Relaxed surfaces of Cd2ZnS3 (Imm2)

Miller indices refer to the conventional cell with roughly a = 4.1 Å, b = 12.2 Å, c = 5.8 Å. A slab's termination, or an adsorbate's site, needn't be the most stable one. Unless it was free, the lattice is the bulk crystal's, which may come from another functional.

A (132) slab (12 Cd, 18 S and 6 Zn atoms), relaxed in r2SCAN+rVV10 with the first 12 atoms held:
36
Lattice="6.9673 0 0 0.0579 9.8209 0 0 0 24.683" pbc="T T F"
S 4.73 4.144 11.215
Cd 2.374 3.234 11.346
Zn 4.676 6.501 11.333
Cd 6.987 9.781 11.305
S 6.871 7.263 11.35
S 2.371 0.715 11.456
S 3.587 7.397 13.227
Cd 5.785 3.214 13.318
Zn 3.532 9.754 13.346
S 5.669 0.695 13.362
Cd 1.23 6.487 13.358
S 1.227 3.968 13.468
S 0.11 7.535 7.131
S 2.263 0.641 7.15
S 4.84 3.924 7.23
Cd 2.618 2.999 7.713
Cd 5.033 6.318 7.714
Zn 0.316 9.68 7.796
S 5.829 0.932 9.24
Zn 5.793 3.299 9.243
Cd 1.134 6.571 9.219
S 1.041 4.039 9.33
Cd 3.521 9.792 9.26
S 3.547 7.277 9.459
S 2.342 0.828 15.21
S 4.5 3.992 15.339
Zn 2.313 3.181 15.401
Cd 4.59 6.516 15.43
S 0.061 7.235 15.484
Cd 6.994 9.775 15.488
Zn 1.517 6.181 16.88
Cd 6.106 3.015 16.963
Cd 3.767 9.559 16.989
S 1.365 3.982 17.354
S 3.407 7.19 17.549
S 5.878 0.674 17.66

A (100) slab (12 Cd, 18 S and 6 Zn atoms), relaxed in r2SCAN+rVV10:
36
Lattice="5.7174 0 0 0 12.0642 0 0 0 24.3615" pbc="T T F"
S 4.4 1.86 6.965
S 4.4 10.204 6.965
S 4.119 6.032 7.148
Cd 5.421 4.001 7.61
Cd 5.421 8.063 7.61
Zn 5.432 0 7.702
Cd 2.945 1.97 9.013
Cd 2.945 10.094 9.013
Zn 2.947 6.032 9.132
S 1.609 4.115 9.207
S 1.609 7.949 9.207
S 1.361 0 9.276
S 4.447 1.904 11.107
S 4.447 10.161 11.107
S 4.203 6.032 11.155
Zn 0.069 0 11.256
Cd 0.08 4.048 11.252
Cd 0.08 8.016 11.252
Cd 2.939 1.984 13.109
Zn 2.928 6.032 13.105
Cd 2.939 10.08 13.109
S 1.344 0 13.207
S 1.588 4.129 13.255
S 1.588 7.936 13.255
S 4.22 6.032 15.085
Zn 0.088 0 15.23
S 4.468 1.917 15.155
S 4.468 10.147 15.155
Cd 0.087 4.062 15.348
Cd 0.087 8.002 15.348
Zn 2.573 6.032 16.659
Cd 2.562 2.031 16.751
Cd 2.562 10.033 16.751
S 1.26 0 17.213
S 1.541 4.172 17.396
S 1.541 7.892 17.396

A (010) slab (6 Cd, 9 S and 3 Zn atoms), relaxed in r2SCAN+rVV10:
18
Lattice="3.9926 0 0 0 5.7174 0 0 0 30.384" pbc="T T F"
S 1.996 1.623 7.077
Cd 0 0.329 7.656
Zn 1.996 2.812 9.045
S 0 4.084 9.177
S 1.996 1.494 11.015
Cd 0 5.66 11.177
Cd 1.996 2.777 13.195
S 0 4.322 13.301
S 1.996 1.209 15.192
Zn 0 5.665 15.192
S 0 4.322 17.083
Cd 1.996 2.777 17.189
Cd 0 5.66 19.207
S 1.996 1.494 19.369
S 0 4.084 21.207
Zn 1.996 2.812 21.339
Cd 0 0.329 22.728
S 1.996 1.623 23.307
